Relaxed surfaces of Te5Mg9As4Zn2 (R-3m)

Miller indices refer to the conventional cell with roughly a = 4.2 Å, c = 91.5 Å. A slab's termination, or an adsorbate's site, needn't be the most stable one. Unless it was free, the lattice is the bulk crystal's, which may come from another functional.

A (1 0 -1 10) slab (16 As, 36 Mg, 20 Te and 8 Zn atoms), relaxed in r2SCAN+rVV10:
80
Lattice="4.1607 0 0 0 32.7725 0 0 0 27.8698" pbc="T T F"
Te 0 7.144 7.062
Mg 0 13.425 7.415
Mg 2.08 9.091 7.872
As 2.08 14.77 7.914
Mg 2.08 23.644 7.933
As 0 10.993 8.25
Te 2.08 26.205 8.57
Mg 0 16.667 8.749
Te 0 22.188 8.706
Mg 2.08 6.192 8.794
Te 2.08 18.563 8.916
Zn 2.08 12.197 9.063
Zn 2.08 32.274 9.274
Mg 0 28.065 9.456
As 0 0.768 9.66
As 2.08 29.826 9.666
Mg 2.08 2.639 10.431
Te 0 4.645 10.438
Mg 2.08 14.673 10.5
Mg 0 24.779 10.472
Mg 2.08 20.855 10.6
Te 2.08 8.346 10.669
Mg 0 31.004 10.665
Mg 0 10.456 10.965
As 0 15.929 11.379
As 2.08 12.278 11.63
Mg 2.08 17.783 11.709
Zn 0 0.704 12.199
Te 2.08 23.546 12.155
Te 0 27.138 12.178
Mg 0 7.137 12.277
Zn 0 13.522 12.332
Te 0 19.913 12.358
Mg 2.08 29.254 12.565
As 2.08 1.982 13.001
As 0 31.013 13.23
Mg 0 3.916 13.465
Te 2.08 5.934 13.949
Te 0 9.671 13.921
Mg 0 16.071 13.906
Mg 0 22.393 13.922
Mg 2.08 25.985 13.947
Mg 2.08 32.307 13.964
Mg 2.08 11.689 14.404
As 2.08 17.365 14.639
As 0 13.623 14.869
Mg 0 19.124 15.305
Zn 2.08 2.084 15.538
Te 2.08 28.464 15.511
Mg 2.08 8.469 15.593
Zn 2.08 14.901 15.671
Te 2.08 21.239 15.691
Te 0 24.832 15.714
As 0 3.328 16.24
Mg 0 30.594 16.161
As 2.08 32.449 16.491
Mg 2.08 5.149 16.905
Te 0 7.26 17.201
Mg 2.08 17.374 17.205
Mg 0 27.523 17.27
Mg 0 0.932 17.37
Te 2.08 10.96 17.432
Mg 0 12.966 17.439
Mg 2.08 23.599 17.398
As 2.08 14.837 18.21
As 0 18.552 18.203
Mg 2.08 20.313 18.414
Zn 0 16.104 18.596
Zn 0 3.408 18.806
Te 0 29.815 18.953
Mg 0 9.414 19.076
Mg 2.08 31.711 19.12
Te 2.08 26.19 19.164
Te 0 22.173 19.3
As 2.08 4.612 19.62
Mg 0 24.734 19.937
As 0 0.836 19.956
Mg 0 6.515 19.998
Mg 2.08 2.18 20.455
Te 2.08 8.461 20.808

A (1 0 -1 10) slab (16 As, 36 Mg, 20 Te and 8 Zn atoms), relaxed in r2SCAN+rVV10 with the first 52 atoms held:
80
Lattice="4.1607 0 0 0 32.7725 0 0 0 31.3615" pbc="T T F"
As 0 3.359 11.371
As 2.08 32.393 11.553
Mg 2.08 5.266 11.911
Mg 0 0.904 12.338
Te 2.08 10.939 12.258
Mg 2.08 17.342 12.318
Mg 0 27.325 12.258
Te 0 7.308 12.398
Mg 2.08 23.694 12.398
Mg 0 12.981 12.745
As 0 18.626 13.103
As 2.08 14.887 13.285
Mg 2.08 20.486 13.662
Zn 0 3.413 13.932
Te 0 29.801 13.865
Mg 0 9.783 14.004
Te 2.08 26.17 14.004
Zn 0 16.154 14.077
Te 0 22.539 14.144
Mg 2.08 31.854 14.347
As 2.08 4.68 14.724
As 0 0.941 14.906
Mg 0 6.586 15.264
Te 0 12.259 15.611
Mg 2.08 28.646 15.611
Mg 2.08 2.225 15.691
Mg 0 18.663 15.671
Te 2.08 8.628 15.75
Mg 0 25.014 15.751
Mg 2.08 14.301 16.098
As 2.08 19.946 16.456
As 0 16.208 16.638
Mg 0 21.806 17.014
Te 2.08 31.121 17.218
Zn 2.08 4.734 17.284
Mg 2.08 11.104 17.357
Zn 2.08 17.474 17.43
Te 0 27.49 17.357
Te 2.08 23.859 17.496
Mg 0 0.402 17.7
As 0 6 18.077
As 2.08 2.262 18.258
Mg 2.08 7.907 18.616
Mg 0 3.545 19.043
Te 2.08 13.58 18.964
Mg 2.08 19.983 19.023
Mg 0 29.966 18.963
Te 0 9.949 19.103
Mg 2.08 26.335 19.103
Mg 0 15.622 19.45
As 0 21.267 19.808
As 2.08 17.528 19.99
Te 0 27.259 7.157
Zn 0 0.968 7.729
Mg 2.08 29.228 7.786
As 0 31.208 7.997
As 2.08 2.266 8.077
Mg 0 4.322 8.884
Mg 2.08 26.274 8.928
Mg 2.08 32.367 8.943
Te 2.08 6.239 9.035
Zn 2.08 2.075 10.557
Te 0 24.708 10.617
Te 2.08 28.562 10.635
Mg 0 30.641 10.804
Mg 2.08 8.37 10.869
Mg 0 12.518 20.492
Mg 2.08 23.019 20.558
Te 0 25.098 20.727
Te 2.08 28.952 20.744
Zn 0 18.813 20.805
Te 0 14.649 22.327
Mg 0 21.293 22.419
Mg 0 27.386 22.434
Mg 2.08 16.565 22.477
As 0 18.622 23.285
As 2.08 22.452 23.364
Zn 2.08 19.92 23.632
Mg 0 24.432 23.576
Te 2.08 26.401 24.205

A (10-17) slab (24 As, 54 Mg, 30 Te and 12 Zn atoms), relaxed in r2SCAN+rVV10 with the first 46 atoms held:
120
Lattice="8.3213 0 0 -2.0803 31.6301 0 0 0 24.7409" pbc="T T F"
Te 0 14.96 10.511
Te 4.161 14.96 10.511
Te 2.08 0.958 10.634
Te 6.241 0.958 10.634
Te 2.08 18.586 10.757
Te 6.241 18.586 10.757
Te 0 4.583 10.88
Te 4.161 4.583 10.88
Mg 0 20.564 11.457
Mg 4.161 20.564 11.457
Mg 2.08 24.947 11.495
Mg 6.241 24.947 11.495
Mg 2.08 6.574 11.577
Mg 6.241 6.574 11.577
Zn 0 10.925 11.623
Zn 4.161 10.925 11.623
As 2.08 22.403 12.196
As 6.241 22.403 12.196
Mg 2.08 31.254 12.247
Mg 6.241 31.254 12.247
As 0 8.364 12.329
As 4.161 8.364 12.329
Mg 0 17.252 12.37
Mg 4.161 17.252 12.37
As 0 26.14 12.412
As 4.161 26.14 12.412
Mg 2.08 3.25 12.493
Mg 6.241 3.25 12.493
As 2.08 12.1 12.545
As 6.241 12.1 12.545
Zn 0 23.578 13.118
Zn 4.161 23.578 13.118
Mg 2.08 9.557 13.246
Mg 6.241 9.557 13.246
Mg 2.08 27.93 13.164
Mg 6.241 27.93 13.164
Mg 0 13.939 13.284
Mg 4.161 13.939 13.284
Te 0 29.92 13.861
Te 4.161 29.92 13.861
Te 2.08 15.918 13.984
Te 6.241 15.918 13.984
Te 0 1.916 14.107
Te 4.161 1.916 14.107
Te 0 19.543 14.23
Te 4.161 19.543 14.23
Te 6.237 31.294 6.966
Te 2.128 3.721 7.219
Te 0 17.608 7.163
Te 4.159 17.613 7.161
Te 6.185 3.723 7.252
Mg 4.152 5.637 8.128
Mg 2.079 19.519 8.077
Mg 6.241 19.526 8.077
Mg -0.021 23.88 8.146
Mg 4.182 23.881 8.147
Mg 0.008 5.479 8.191
Mg 0.002 2.15 8.327
Zn 2.08 9.925 8.595
Zn 6.24 9.919 8.6
As 6.24 7.447 8.678
As 2.08 7.45 8.665
As -0.003 21.4 8.723
As 4.164 21.401 8.724
Mg 2.081 16.528 8.833
Mg 6.238 16.531 8.832
Mg 4.14 2.574 8.912
As 2.081 25.132 8.871
As 6.242 25.202 8.866
Mg -0.325 30.457 8.889
Mg 4.488 30.453 8.896
As -0.002 11.189 9.116
As 4.162 11.198 9.116
Mg 0.003 8.464 9.746
Mg 4.156 8.486 9.749
Zn 2.08 22.512 9.673
Zn 6.241 22.49 9.68
Te 2.08 29.031 9.702
Mg 0.05 26.803 9.775
Mg 4.114 26.803 9.782
Mg 6.242 12.917 10.045
Mg 2.079 12.916 10.052
Te 6.249 28.783 10.372
Te 6.233 5.72 14.369
Mg 2.082 21.588 14.689
Mg 6.24 21.587 14.696
Te 2.08 5.472 15.039
Mg 0.047 7.7 14.959
Mg 4.111 7.701 14.966
Mg 0.004 26.018 14.992
Mg 4.158 26.039 14.994
Zn 2.08 11.992 15.068
Zn 6.241 12.014 15.061
As -0.001 23.305 15.625
As 4.163 23.315 15.625
Mg 2.101 0.299 15.829
Mg 7.994 4.051 15.844
Mg 4.486 4.046 15.852
As 6.24 9.301 15.875
As 2.08 9.371 15.87
Mg 2.079 17.975 15.908
Mg 6.244 17.973 15.909
As -0.003 13.103 16.017
As 4.164 13.103 16.018
Zn 2.081 24.578 16.146
Zn 6.242 24.585 16.141
As 2.081 27.053 16.076
As 6.242 27.056 16.063
Mg 6.239 0.723 16.414
Mg -0.022 10.623 16.594
Mg 4.181 10.623 16.595
Mg 0.008 28.867 16.612
Mg 4.153 29.025 16.55
Mg 2.082 14.984 16.664
Mg 6.241 14.977 16.664
Te -2.025 30.78 17.489
Te 2.033 30.783 17.522
Te 0.002 16.89 17.58
Te 4.161 16.896 17.578
Te 6.245 3.21 17.775

A (0001) slab (8 As, 18 Mg, 10 Te and 4 Zn atoms), relaxed in r2SCAN+rVV10:
40
Lattice="4.1607 0 0 0 7.2065 0 0 0 44.8123" pbc="T T F"
Te 0 6.85 7.113
Mg 2.08 0.662 8.621
Mg 0 5.064 9.135
Te 0 2.453 10.309
Te 2.08 6.005 10.836
Mg 2.08 1.36 12.207
Mg 0 4.691 12.409
As 0 0.032 13.816
As 2.08 3.594 13.889
Mg 2.08 6.054 14.711
Mg 0 2.378 14.801
Zn 0 0.011 16.476
Zn 2.08 3.616 16.544
As 0 2.41 17.424
As 2.08 6.018 17.371
Mg 2.08 1.196 18.975
Mg 0 4.813 18.967
Te 2.08 3.605 20.692
Te 0 7.204 20.692
Mg 2.08 1.201 22.406
Mg 0 4.804 22.406
Te 0 2.405 24.12
Te 2.08 6.003 24.12
Mg 2.08 1.206 25.838
Mg 0 4.796 25.846
As 2.08 3.59 27.441
As 0 7.199 27.388
Zn 0 2.391 28.337
Zn 2.08 5.993 28.269
Mg 0 0.024 30.011
Mg 2.08 3.555 30.102
As 2.08 6.015 30.923
As 0 2.37 30.996
Mg 0 4.918 32.403
Mg 2.08 1.042 32.605
Te 2.08 3.604 33.977
Te 0 7.156 34.503
Mg 0 4.545 35.678
Mg 2.08 1.74 36.191
Te 0 2.759 37.699

A (10-14) slab (12 As, 27 Mg, 15 Te and 6 Zn atoms), relaxed in r2SCAN+rVV10 with the first 28 atoms held:
60
Lattice="4.1607 0 0 0 30.8684 0 0 0 27.252" pbc="T T F"
Te 2.08 12.806 11.52
Zn 0 20.515 11.521
Mg 2.08 28.24 11.52
Mg 0 4.352 11.636
Mg 2.08 24.834 12.057
Mg 0 0.946 12.173
Zn 2.08 8.671 12.171
Te 0 16.381 12.173
As 2.08 6.047 12.585
Te 0 26.733 12.973
Mg 2.08 18.268 13.091
As 0 9.735 13.22
Mg 0 7.129 13.63
Mg 2.08 14.873 13.626
Mg 0 22.618 13.622
Te 2.08 30.308 13.626
As 0 20.012 14.032
Mg 2.08 11.479 14.161
Te 0 3.014 14.279
As 2.08 23.7 14.667
Te 0 13.366 15.079
Zn 2.08 21.076 15.081
Mg 0 28.8 15.079
Mg 2.08 4.913 15.195
Mg 0 25.394 15.616
Mg 2.08 1.507 15.732
Zn 0 9.232 15.731
Te 2.08 16.941 15.732
Te 0 1.905 7.18
Mg 2.08 3.693 8.19
Te 2.08 15.882 8.507
Mg 2.08 0.554 8.693
As 0 5.518 8.863
Zn 0 7.996 9.054
Mg 0 17.672 9.638
As 2.08 9.212 9.696
Mg 2.08 6.444 10.045
Mg 0 14.581 10.022
Te 0 29.617 9.999
Mg 2.08 22.041 10.168
As 2.08 19.499 10.486
Mg 0 10.814 10.82
Te 2.08 2.468 10.863
As 0 23.263 11.022
As 0 6.484 16.23
Mg 0 18.933 16.432
Te 2.08 27.279 16.389
As 2.08 10.248 16.766
Mg 2.08 7.706 17.084
Mg 0 15.166 17.23
Mg 2.08 23.303 17.207
Te 0 0.13 17.253
Mg 0 12.075 17.614
As 2.08 20.535 17.556
Zn 0 21.751 18.198
As 0 24.229 18.389
Mg 2.08 29.193 18.559
Te 2.08 13.865 18.745
Mg 2.08 26.054 19.062
Te 0 27.842 20.072

A (1 0 -1 28) slab (20 As, 45 Mg, 25 Te and 10 Zn atoms), relaxed in r2SCAN+rVV10 with the first 24 atoms held:
100
Lattice="4.1607 0 0 0 45.3957 0 0 0 25.3738" pbc="T T F"
As 2.08 42.482 10.753
Te 2.08 32.573 10.953
Te 0 23.517 12.001
As 0 13.608 12.201
Te 0 3.75 12.344
Zn 2.08 15.094 12.35
Mg 0 26.448 12.344
Mg 2.08 21.463 12.478
Mg 2.08 11.659 12.561
As 0 39.211 12.572
Mg 0 6.682 12.687
Mg 2.08 18.049 12.666
Te 0 29.38 12.687
Mg 2.08 40.71 12.707
Mg 2.08 1.704 12.812
As 0 19.548 12.802
Mg 2.08 37.296 12.896
Te 0 9.613 13.03
Mg 0 32.311 13.03
Zn 2.08 43.665 13.024
As 0 45.151 13.173
Te 0 35.242 13.373
Te 2.08 26.186 14.421
As 2.08 16.277 14.621
Te 0 18.352 7.038
Te 0 44.024 7.346
As 0 8.291 7.405
As 0 33.65 7.619
Mg 2.08 16.529 7.705
Te 0 23.999 7.745
Mg 2.08 35.067 7.692
Mg 2.08 12.977 7.843
As 0 14.397 7.753
Mg 0 21.129 7.821
Mg 2.08 6.422 7.893
Zn 2.08 9.448 7.86
Te 0 4.191 8.004
Mg 0 1.355 8.144
Mg 2.08 31.925 8.119
Mg 2.08 42.279 8.079
Te 0 29.683 8.324
As 0 40.059 8.257
Mg 0 26.822 8.453
Zn 2.08 38.774 8.458
As 2.08 11.107 9.693
Te 2.08 20.784 9.652
Mg 2.08 23.748 9.74
As 2.08 36.626 9.813
Zn 0 12.491 9.906
Te 2.08 1.057 9.993
Mg 0 18.644 9.95
Mg 0 8.935 10.078
Mg 2.08 4.009 10.186
Mg 0 15.319 10.171
Mg 0 34.531 10.217
Mg 0 38.047 10.247
Te 2.08 26.671 10.3
Mg 0 44.285 10.3
As 2.08 16.84 10.429
Mg 2.08 29.642 10.513
Zn 0 40.954 10.585
Te 2.08 6.9 10.693
Te 2.08 6.464 14.681
Zn 0 17.805 14.789
Mg 2.08 29.117 14.86
As 2.08 41.919 14.945
Mg 0 14.474 15.074
Mg 0 20.712 15.126
Te 2.08 32.088 15.074
Mg 2.08 9.355 15.188
Mg 0 24.228 15.157
Mg 0 43.44 15.202
Mg 0 4.429 15.295
Te 2.08 12.307 15.381
Mg 0 40.116 15.424
Zn 0 0.872 15.468
As 2.08 22.133 15.561
Mg 2.08 35.011 15.634
As 2.08 2.256 15.681
Te 2.08 37.975 15.722
Zn 2.08 19.985 16.915
Mg 0 31.937 16.921
Te 0 29.076 17.05
As 0 18.7 17.117
Mg 0 12.008 17.229
Mg 2.08 16.48 17.295
Mg 2.08 26.834 17.254
Te 0 9.173 17.37
Mg 2.08 0.386 17.53
Zn 2.08 3.915 17.514
Mg 2.08 6.941 17.48
Te 0 34.76 17.629
Mg 0 37.63 17.553
As 0 44.362 17.621
Mg 2.08 23.692 17.682
Mg 2.08 42.23 17.669
As 0 25.109 17.755
As 0 5.072 17.969
Te 0 14.735 18.028
Te 0 40.407 18.335
